Relaxed crystal structures

ThBe2Ge2 (I4/mmm), relaxed in r2SCAN:
{"group": "I4/mmm", "cell": {"a": 3.942, "c": 10.704}, "sites": [["Th", "2a", 0, 0, 0], ["Be", "4d", 0, 0.5, 0.25], ["Ge", "4e", 0, 0, 0.3668]]}

ThBe2Ge2 (P-3m1), relaxed in r2SCAN:
{"group": "P-3m1", "cell": {"a": 4.014, "c": 6.684}, "sites": [["Th", "1a", 0, 0, 0], ["Be", "2d", "1/3", "2/3", 0.6486], ["Ge", "2d", "1/3", "2/3", 0.2876]]}

ThCu2Si2 (I4/mmm), relaxed in PBEsol:
{"group": "I4/mmm", "cell": {"a": 4.084, "c": 9.692}, "sites": [["Th", "2a", 0, 0, 0], ["Cu", "4d", 0, 0.5, 0.25], ["Si", "4e", 0, 0, 0.3771]]}

ThRh2B2 (I4/mmm), relaxed in PBEsol:
{"group": "I4/mmm", "cell": {"a": 3.795, "c": 9.847}, "sites": [["Th", "2a", 0, 0, 0], ["Rh", "4d", 0, 0.5, 0.25], ["B", "4e", 0, 0, 0.3549]]}

ThFe2C2 (I4/mmm), relaxed in r2SCAN:
{"group": "I4/mmm", "cell": {"a": 3.435, "c": 10.082}, "sites": [["Th", "2a", 0, 0, 0], ["Fe", "4d", 0, 0.5, 0.25], ["C", "4e", 0, 0, 0.3388]]}

Th2SnO2 (I4/mmm), relaxed in PBEsol:
{"group": "I4/mmm", "cell": {"a": 3.957, "c": 12.872}, "sites": [["Sn", "2a", 0, 0, 0], ["O", "4d", 0, 0.5, 0.25], ["Th", "4e", 0, 0, 0.3515]]}
